Crystal record: FrGaP (Immm)

The starting structure is a guess, made by putting other elements into another crystal's structure, with its cell estimated from like compounds, by learned potentials and a fit to DFT's volumes.

Our DFT code relaxed the cell in r2SCAN, with our DFT code's soft PAW datasets, plane waves to 500 eV, Gaussian smearing of 0.1 eV. That geometry also served for HLE17 (VASP). A copy was also relaxed with PBEsol (our DFT code) and the machine-learned potential PET-MAD-S 1.6.

Computing times, on virtual CPUs of a shared AMD EPYC server
Method | k-points | One run
r2SCAN (our DFT code) | 11×11×11 | 2.3 min on 2 CPUs
r2SCAN (VASP) | 11×11×11 | not given
PBEsol (our DFT code) | 11×11×11 | 97 s on 2 CPUs
HLE17 (VASP) | 11×11×11 | not given
r2SCAN+SOC (our DFT code) | 11×11×11 | 2.5 min on 6 CPUs
HSE06 (our DFT code) | 10×10×10 | 2.1 min on 16 CPUs
PET-MAD-S 1.6 | n/a | under 1 s on 1 CPU
One run is the wall time to compute the 6-atom cell from scratch, at fixed geometry with those k-points, plus any analysis of its bands, orbitals and charges, which differs between methods.

The formation energy's elemental references include orthorhombic P. HLE17 is the meta-GGA TPSS with its exchange raised by a quarter and its correlation halved, for band gaps. The density of states is a broadened average over interpolated bands, and can be 20% or more from the value at the Fermi level itself.

The crystal is orthorhombic (Immm). Its primitive cell in POSCAR format:
FrGaP
1.0
-3.8658 0 0
1.9329 -4.8728 -5.4918
-1.9329 -4.8728 5.4918
P Ga Fr
2 2 2
Direct
0.5 0.2427 0.2427
0.5 0.7573 0.7573
0 0.6278 0.6278
0 0.3722 0.3722
0.805 0.805 0.195
0.195 0.195 0.805

At 0 K, PBEsol finds no imaginary vibration at the zone centre.

Property | r2SCAN | PBEsol | PET-MAD-S 1.6 | HLE17
Band gap (eV) | 0.00 | 0.00 | n/a | 0.36
Formation energy (eV/atom) | −0.442 | −0.306 | −0.483 | n/a
Volume per atom (Å³) | 34.48 | 32.74 | 34.33 | n/a
Bulk modulus (GPa) | n/a | 23 | 24 | n/a
Density of states at E_F (states/eV per atom) | 0.22 | 0.27 | n/a | n/a
Shear modulus (GPa) | n/a | 13 | 14 | n/a
Debye temperature from elasticity (K) | n/a | 160 | 167 | n/a
Highest phonon at Γ (cm⁻¹) | n/a | 339 | 345 | n/a

It has no band gap in r2SCAN, and the states at the Fermi level are mainly Ga p and P p.